Relaxed point defects in Y4Ni4Ga (C2/m)

Each is one defect in a periodic cell, named by the atoms that it adds and removes. Nearby atoms may have rearranged, and its site needn't be the most stable one. Unless it was free, the lattice is the bulk crystal's, which may come from another functional.

One Y vacancy (Ga6Ni24Y23), relaxed in r2SCAN:
53
Lattice="2.2118 -6.0344 8.6448 -4.4235 0 -17.2896 5.473 0 -17.4496" pbc="T T T"
Y 1.045 0 -31.468
Ni 2.511 -4.007 -24.928
Ni 2.671 0 -24.936
Y 0.5 -1.916 -24.83
Ni 1.26 -3.992 -22.815
Y 3.269 -1.998 -22.781
Ni 1.249 0 -22.841
Y -1.645 0 -22.74
Ni 2.468 -3.917 -20.717
Y 0.491 -1.988 -20.703
Ni 2.504 0 -20.698
Y 3.313 -1.929 -18.81
Y -1.645 0 -18.721
Ni 1.222 -3.974 -18.599
Ni 1.206 0 -18.535
Ga 0.52 -2.014 -17.354
Ga 5.471 0 -17.44
Ni 4.722 -2.028 -16.283
Y 2.712 -4.119 -16.185
Ni -0.188 -4.034 -16.189
Ni -0.212 0 -16.162
Y 2.65 0 -15.987
Y -2.267 -2.003 -15.909
Ni 3.472 -2.043 -14.17
Y 5.481 -4.036 -14.136
Ni -1.459 -4.004 -14.041
Y 0.556 -2.014 -14.031
Ni -1.5 0 -14.005
Y 2.703 -4.047 -12.058
Ni 4.68 -2.118 -12.073
Ni -0.257 -3.991 -11.952
Ni -0.22 0 -11.936
Y 2.879 0 -11.948
Y -2.326 -1.927 -11.846
Y 5.524 -4.106 -10.165
Y 0.605 -1.999 -10.1
Ni 3.433 -2.06 -9.954
Ni -1.498 -4.013 -9.826
Ni -1.448 0 -9.713
Ga 2.735 0 -8.78
Ga 2.732 -4.021 -8.709
Ga -2.169 -2.025 -8.634
Ni 2.024 -2 -7.544
Y -0.055 -4.031 -7.264
Y -0.042 0 -7.285
Y 2.767 -4.021 -5.386
Ni 0.753 -2.03 -5.396
Ni 1.954 -2.044 -3.307
Y -0.008 0 -3.329
Y -0.114 -4.107 -3.202
Y 2.816 -4.035 -1.455
Ni 0.713 -2.021 -1.181
Ga 0.043 -4.01 0.011
